Relaxed structures: Pm-3m Ca3SnO(100) on P21/c Ag2SiS3(001)

4 cells of Ca3SnO(100) on 2 of Ag2SiS3(001), with [010] along [110]; the film is strained by −2.8% and −3.1% in the plane and +2.1% along its normal. The learned potential PET-MAD placed the film on the substrate, for up to three pairs of terminations. DFT then relaxed up to 6 Å on each side of the interface, with the rest of the substrate held and the rest of the film rigid, and the same atoms of each slab alone.

The interface (32 Ag, 60 Ca, 20 O, 48 S, 16 Si and 20 Sn atoms), relaxed in r2SCAN+rVV10:
196
Lattice="6.5875 6.6115 0 -6.5875 6.6115 0 0 0 60.48" pbc="T T F"
Ag -2.285 3.221 6.629
Ag -2.285 9.833 6.629
S -0.425 1.69 6.79
S -4.018 4.848 6.764
S 2.569 4.848 6.764
S -0.425 8.301 6.79
Ag 0.416 3.919 7.631
Ag 0.416 10.531 7.631
S -3.489 7.799 8.421
S 3.099 7.799 8.421
Si -3.353 5.642 8.583
Si 3.235 5.642 8.583
Si -1.311 7.685 8.588
Si 5.276 7.685 8.588
S -1.199 5.536 8.857
S 5.388 5.536 8.857
Ag 1.721 2.577 10.005
Ag 1.721 9.189 10.005
S -4.321 4.996 10.338
S 2.267 4.996 10.338
S -0.692 2.011 10.359
S -0.692 8.623 10.359
Ag -2.392 3.529 11.497
Ag -5.782 6.835 11.528
Ag 0.806 6.835 11.528
Ag -2.392 10.14 11.497
S -3.848 8.288 12.624
S 2.739 8.288 12.624
S -0.908 5.317 12.676
S -0.908 11.929 12.676
Ag -3.317 5.88 13.156
Ag 3.27 5.88 13.156
S -0.403 2.176 14.116
S -0.403 8.787 14.116
Si 1.756 2.28 14.375
Si -0.293 4.332 14.413
Si 1.756 8.891 14.375
Si -0.293 10.943 14.413
S 1.866 4.436 14.672
S 1.866 11.047 14.672
Ag -1.807 7.343 15.633
Ag 4.781 7.343 15.633
S -4.216 7.906 16.113
S 2.371 7.906 16.113
S -1.276 4.935 16.165
S -1.276 11.547 16.165
Ag -2.732 3.083 17.292
Ag -5.93 6.388 17.261
Ag 0.658 6.388 17.261
Ag -2.732 9.694 17.292
S -0.799 1.629 18.388
S -4.446 4.6 18.44
S 2.142 4.6 18.44
S -0.798 8.241 18.388
Ag -0.268 4.037 18.92
Ag -0.268 10.649 18.92
S -3.94 7.742 19.88
S 2.647 7.742 19.88
Si -1.782 7.638 20.14
Si 4.806 7.638 20.14
Si -3.831 5.585 20.177
Si 2.757 5.585 20.177
S -1.672 5.482 20.437
S 4.916 5.482 20.437
Ag 1.243 2.574 21.397
Ag 1.243 9.186 21.397
S -1.167 2.011 21.877
S -4.814 4.982 21.929
S 1.774 4.982 21.929
S -1.167 8.623 21.877
Ag -2.88 3.529 23.025
Ag -2.88 10.14 23.025
Ag -6.27 6.835 23.056
Ag 0.318 6.835 23.056
S -1.474 5.434 24.191
S -4.296 8.255 24.151
S 2.225 8.322 24.217
S -1.33 11.829 24.256
Ag 2.814 5.881 24.54
Ag -3.923 5.803 24.661
S -0.983 2.228 25.388
Si 1.156 2.219 25.812
Si -0.819 4.352 25.842
S -0.8 8.74 25.843
S 1.359 4.405 26.081
Si 1.381 8.906 26.064
Si -0.804 10.935 26.094
S 1.384 11.087 26.34
Ag 4.275 7.194 26.808
S -5.21 7.758 27.559
S -1.592 4.795 27.726
S 4.722 4.924 27.778
Ag -1.527 7.588 27.81
S 2.152 8.097 27.81
Ca 0.85 5.826 29.036
Ca -4.002 5.607 29.112
Ca -0.561 2.479 29.298
Ca -3.56 9.336 29.321
O -2.689 7.264 29.55
O 1.113 3.797 29.621
Ag -0.658 11.758 30.237
Ag -0.523 8.737 30.359
Ca -2.339 6.904 31.73
Sn -5.685 6.988 31.718
Ca 1.028 3.807 31.833
Sn -2.264 3.685 31.872
Ca 4.125 7.068 31.854
Sn 0.982 7.034 32.007
Sn -2.268 10.317 32.029
Ca 1.235 10.271 31.996
Ca -0.66 2.054 34.252
O 1.016 3.685 34.325
Ca -0.67 5.341 34.3
O 4.282 7.003 34.32
Ca -3.949 8.632 34.293
Ca -0.654 8.643 34.321
Ca -0.639 11.974 34.301
Ca -3.918 5.349 34.359
Ca 2.642 5.352 34.361
O -2.321 6.997 34.351
Ca 2.66 8.656 34.407
O 1.027 10.319 34.361
Sn -2.293 3.695 36.755
Ca 1.001 3.695 36.755
Sn -5.587 7.001 36.755
Ca -2.293 7.001 36.755
Sn 1.001 7.001 36.755
Ca 4.294 7.001 36.755
Sn -2.293 10.306 36.755
Ca 1.001 10.306 36.755
Ca -0.646 2.042 39.211
O 1.001 3.695 39.211
Ca -3.94 5.348 39.211
Ca -0.646 5.348 39.211
Ca 2.648 5.348 39.211
O -2.293 7.001 39.211
O 4.294 7.001 39.211
Ca -3.94 8.653 39.211
Ca -0.646 8.653 39.211
Ca 2.648 8.653 39.211
O 1.001 10.306 39.211
Ca -0.646 11.959 39.211
Sn -2.293 3.695 41.667
Ca 1.001 3.695 41.667
Sn -5.587 7.001 41.667
Ca -2.293 7.001 41.667
Sn 1.001 7.001 41.667
Ca 4.294 7.001 41.667
Sn -2.293 10.306 41.667
Ca 1.001 10.306 41.667
Ca -0.646 2.042 44.123
O 1.001 3.695 44.123
Ca -3.94 5.348 44.123
Ca -0.646 5.348 44.123
Ca 2.648 5.348 44.123
O -2.293 7.001 44.123
O 4.294 7.001 44.123
Ca -3.94 8.653 44.123
Ca -0.646 8.653 44.123
Ca 2.648 8.653 44.123
O 1.001 10.306 44.123
Ca -0.646 11.959 44.123
Sn -2.293 3.695 46.579
Ca 1.001 3.695 46.579
Sn -5.587 7.001 46.579
Ca -2.293 7.001 46.579
Sn 1.001 7.001 46.579
Ca 4.294 7.001 46.579
Sn -2.293 10.306 46.579
Ca 1.001 10.306 46.579
Ca -0.646 2.041 48.942
Ca -3.939 5.347 48.942
O 1.016 3.709 49.046
Ca -0.637 5.355 49.042
O -2.278 7.014 49.046
O 4.278 6.984 48.982
Ca 2.639 8.645 49.015
Ca -3.931 8.66 49.042
O 0.985 10.29 48.982
Ca -0.655 11.951 49.015
Ca 2.649 5.347 49.12
Ca -0.644 8.653 49.12
Sn -2.279 3.705 51.282
Sn -5.573 7.011 51.282
Ca 0.86 3.546 51.523
Ca -2.434 6.852 51.523
Ca 4.437 7.144 51.483
Ca 1.143 10.45 51.483
Sn 0.997 7 51.631
Sn -2.297 10.306 51.631
Ca 2.781 5.488 53.805
O 4.273 6.979 53.816
Ca -0.513 8.794 53.805
Ca 3.03 9.035 53.807
O 0.979 10.285 53.816
Ca -0.264 12.341 53.807

The strained slab of Pm-3m Ca3SnO(100) alone (60 Ca, 20 O and 20 Sn atoms), relaxed in r2SCAN+rVV10:
100
Lattice="6.5875 6.6115 0 -6.5875 6.6115 0 0 0 38.4" pbc="T T F"
O 0.983 3.665 7.072
Ca -0.27 5.713 7.113
O -2.311 6.971 7.072
Ca -3.564 9.019 7.113
Ca -0.51 2.176 7.151
Ca -3.804 5.482 7.151
Sn -2.313 3.669 9.275
Sn -5.607 6.974 9.275
Ca 1.146 3.833 9.399
Ca 4.14 6.828 9.365
Ca -2.147 7.139 9.399
Ca 0.846 10.134 9.365
Sn 1.016 7.003 9.623
Sn -2.278 10.309 9.623
Ca -0.654 2.025 11.757
Ca -3.946 5.329 11.757
O 4.303 6.996 11.845
Ca 2.644 8.637 11.843
O 1.009 10.301 11.845
Ca -0.649 11.944 11.842
O 0.981 3.665 11.882
Ca -0.652 5.331 11.864
Ca 2.646 5.333 11.932
O -2.312 6.971 11.882
Ca -3.947 8.636 11.863
Ca -0.649 8.64 11.932
Sn -2.298 3.679 14.288
Ca 0.996 3.679 14.288
Sn -5.592 6.985 14.288
Ca -2.298 6.985 14.288
Sn 0.996 6.985 14.288
Ca 4.29 6.985 14.288
Sn -2.298 10.29 14.288
Ca 0.996 10.29 14.288
Ca -0.651 2.026 16.744
O 0.996 3.679 16.744
Ca -3.945 5.332 16.744
Ca -0.651 5.332 16.744
Ca 2.643 5.332 16.744
O -2.298 6.985 16.744
O 4.29 6.985 16.744
Ca -3.945 8.637 16.744
Ca -0.651 8.637 16.744
Ca 2.643 8.637 16.744
O 0.996 10.29 16.744
Ca -0.651 11.943 16.744
Sn -2.298 3.679 19.2
Ca 0.996 3.679 19.2
Sn -5.592 6.985 19.2
Ca -2.298 6.985 19.2
Sn 0.996 6.985 19.2
Ca 4.29 6.985 19.2
Sn -2.298 10.29 19.2
Ca 0.996 10.29 19.2
Ca -0.651 2.026 21.656
O 0.996 3.679 21.656
Ca -3.945 5.332 21.656
Ca -0.651 5.332 21.656
Ca 2.643 5.332 21.656
O -2.298 6.985 21.656
O 4.29 6.985 21.656
Ca -3.945 8.637 21.656
Ca -0.651 8.637 21.656
Ca 2.643 8.637 21.656
O 0.996 10.29 21.656
Ca -0.651 11.943 21.656
Sn -2.298 3.679 24.112
Ca 0.996 3.679 24.112
Sn -5.592 6.985 24.112
Ca -2.298 6.985 24.112
Sn 0.996 6.985 24.112
Ca 4.29 6.985 24.112
Sn -2.298 10.29 24.112
Ca 0.996 10.29 24.112
Ca -0.651 2.025 26.475
Ca -3.944 5.331 26.475
O 4.273 6.968 26.516
Ca 2.634 8.629 26.549
O 0.98 10.274 26.516
Ca -0.66 11.935 26.549
O 1.011 3.693 26.58
Ca -0.642 5.339 26.576
O -2.283 6.998 26.58
Ca -3.936 8.645 26.576
Ca 2.644 5.332 26.654
Ca -0.649 8.637 26.654
Sn -2.284 3.689 28.816
Sn -5.578 6.995 28.816
Ca 4.432 7.128 29.016
Ca 1.138 10.434 29.016
Ca 0.855 3.53 29.057
Ca -2.439 6.836 29.057
Sn 0.992 6.984 29.165
Sn -2.302 10.29 29.165
Ca 2.776 5.472 31.338
O 4.268 6.963 31.35
Ca -0.518 8.778 31.338
Ca 3.025 9.02 31.341
O 0.974 10.269 31.35
Ca -0.269 12.325 31.341

The interface (32 Ag, 60 Ca, 20 O, 48 S, 16 Si and 20 Sn atoms), relaxed in r2SCAN+rVV10:
196
Lattice="6.5875 6.6115 0 -6.5875 6.6115 0 0 0 60.48" pbc="T T F"
Ag -5.535 6.537 6.623
Ag 1.052 6.537 6.623
S -0.57 1.668 6.699
S -0.57 8.28 6.699
S -4.018 4.672 6.843
S 2.569 4.672 6.843
Ag 0.326 3.821 7.63
Ag 0.326 10.433 7.63
S -3.502 7.777 8.404
S 3.085 7.777 8.404
Si -1.341 7.645 8.539
Si 5.247 7.645 8.539
Si -3.387 5.605 8.61
Si 3.2 5.605 8.61
S -1.24 5.491 8.852
S 5.347 5.491 8.852
Ag 1.731 2.574 9.995
Ag 1.731 9.185 9.995
S -0.695 2.005 10.289
S -0.695 8.616 10.289
S -4.335 4.991 10.383
S 2.252 4.991 10.383
Ag -2.392 3.529 11.481
Ag -5.782 6.835 11.512
Ag 0.806 6.835 11.512
Ag -2.392 10.14 11.481
S -3.848 8.288 12.609
S 2.739 8.288 12.609
S -0.908 5.317 12.661
S -0.908 11.929 12.661
Ag -3.317 5.88 13.14
Ag 3.27 5.88 13.14
S -0.403 2.176 14.101
S -0.403 8.787 14.101
Si 1.756 2.28 14.36
Si -0.293 4.332 14.398
Si 1.756 8.891 14.36
Si -0.293 10.943 14.398
S 1.866 4.436 14.657
S 1.866 11.047 14.657
Ag -1.807 7.343 15.618
Ag 4.781 7.343 15.618
S -1.276 4.935 16.149
S -4.216 7.906 16.097
S 2.371 7.906 16.097
S -1.276 11.547 16.149
Ag -5.93 6.388 17.246
Ag 0.658 6.388 17.246
Ag -2.732 3.083 17.277
Ag -2.732 9.694 17.277
S -0.799 1.629 18.373
S -4.446 4.6 18.425
S 2.142 4.6 18.425
S -0.798 8.241 18.373
Ag -0.268 4.037 18.905
Ag -0.268 10.649 18.905
S -3.94 7.742 19.865
S 2.647 7.742 19.865
Si -1.782 7.638 20.125
Si 4.806 7.638 20.125
Si -3.831 5.585 20.162
Si 2.757 5.585 20.162
S -1.672 5.482 20.421
S 4.916 5.482 20.421
Ag 1.243 2.574 21.382
Ag 1.243 9.186 21.382
S -1.167 2.011 21.862
S -4.814 4.982 21.913
S 1.774 4.982 21.913
S -1.167 8.623 21.862
Ag -2.88 3.529 23.01
Ag -6.27 6.835 23.041
Ag 0.318 6.835 23.041
Ag -2.88 10.14 23.01
S -1.464 5.401 24.148
S 2.189 8.296 24.115
S 5.241 5.287 24.226
S -4.314 8.267 24.152
Ag -3.942 5.798 24.625
Ag 2.851 5.905 24.647
S -0.908 2.213 25.519
S -0.987 8.837 25.746
Si -0.806 4.357 25.826
Si 1.261 2.283 25.89
Si 1.173 8.845 25.867
S 1.342 4.462 26.112
Si -0.796 11.015 26.057
S 1.403 10.972 26.279
Ag -2.6 7.218 26.942
Ag 4.457 7.458 27.172
S 1.774 7.717 27.518
S -1.839 4.864 27.608
S -4.859 7.961 27.68
S 5.044 5.071 27.858
Ca 2.913 9.728 29.243
Ca -0.145 2.921 29.338
Ca -0.27 6.455 29.352
Ca 3.031 6.096 29.543
O 4.443 8.225 29.498
O 1.12 4.861 29.655
Ag 6.126 6.371 30.303
Ag 2.834 3.084 30.467
Sn -2.159 4.799 31.838
Sn 1.178 8.092 31.842
Ca 4.42 8.194 31.816
Sn 1.183 1.386 31.913
Ca 1.039 4.825 31.916
Ca 1.219 11.302 31.945
Sn 4.511 4.724 31.97
Ca -2.047 7.987 31.963
Ca -0.495 3.104 34.338
Ca 2.807 3.109 34.317
Ca 2.805 6.427 34.306
Ca 6.094 6.412 34.312
O -2.125 8.058 34.344
O 4.458 8.069 34.343
Ca 2.82 9.712 34.343
O 1.168 11.364 34.344
O 1.156 4.757 34.358
Ca -3.774 6.399 34.357
Ca -0.484 6.402 34.374
Ca -0.467 9.705 34.367
Sn 1.164 1.45 36.769
Sn -2.13 4.756 36.769
Ca 1.164 4.756 36.769
Sn 4.458 4.756 36.769
Ca -2.13 8.062 36.769
Sn 1.164 8.062 36.769
Ca 4.458 8.062 36.769
Ca 1.164 11.368 36.769
Ca -0.483 3.103 39.225
Ca 2.811 3.103 39.225
O 1.164 4.756 39.225
Ca -3.777 6.409 39.225
Ca -0.483 6.409 39.225
Ca 2.811 6.409 39.225
Ca 6.105 6.409 39.225
O -2.13 8.062 39.225
O 4.458 8.062 39.225
Ca -0.483 9.715 39.225
Ca 2.811 9.715 39.225
O 1.164 11.368 39.225
Sn 1.164 1.45 41.681
Sn -2.13 4.756 41.681
Ca 1.164 4.756 41.681
Sn 4.458 4.756 41.681
Ca -2.13 8.062 41.681
Sn 1.164 8.062 41.681
Ca 4.458 8.062 41.681
Ca 1.164 11.368 41.681
Ca -0.483 3.103 44.137
Ca 2.811 3.103 44.137
O 1.164 4.756 44.137
Ca -3.777 6.409 44.137
Ca -0.483 6.409 44.137
Ca 2.811 6.409 44.137
Ca 6.105 6.409 44.137
O -2.13 8.062 44.137
O 4.458 8.062 44.137
Ca -0.483 9.715 44.137
Ca 2.811 9.715 44.137
O 1.164 11.368 44.137
Sn 1.164 1.45 46.593
Sn -2.13 4.756 46.593
Ca 1.164 4.756 46.593
Sn 4.458 4.756 46.593
Ca -2.13 8.062 46.593
Sn 1.164 8.062 46.593
Ca 4.458 8.062 46.593
Ca 1.164 11.368 46.593
Ca -3.785 6.418 49.03
Ca -0.482 6.41 48.956
O -2.146 8.078 48.997
Ca -0.492 9.723 49.03
Ca 2.811 9.716 48.956
O 1.148 11.384 48.997
Ca -0.474 3.096 49.057
Ca 2.813 3.104 49.135
O 1.179 4.742 49.06
Ca 2.82 6.402 49.057
Ca 6.106 6.409 49.135
O 4.473 8.048 49.06
Sn -2.116 4.746 51.297
Sn 1.178 8.052 51.297
Ca 1.023 4.905 51.538
Ca -1.988 7.919 51.497
Ca 4.317 8.211 51.538
Ca 1.306 11.224 51.497
Sn 1.16 1.451 51.646
Sn 4.454 4.757 51.646
Ca 2.944 2.963 53.819
Ca -3.394 6.027 53.822
Ca 6.238 6.269 53.819
O -2.151 8.084 53.831
Ca -0.101 9.333 53.822
O 1.142 11.389 53.831
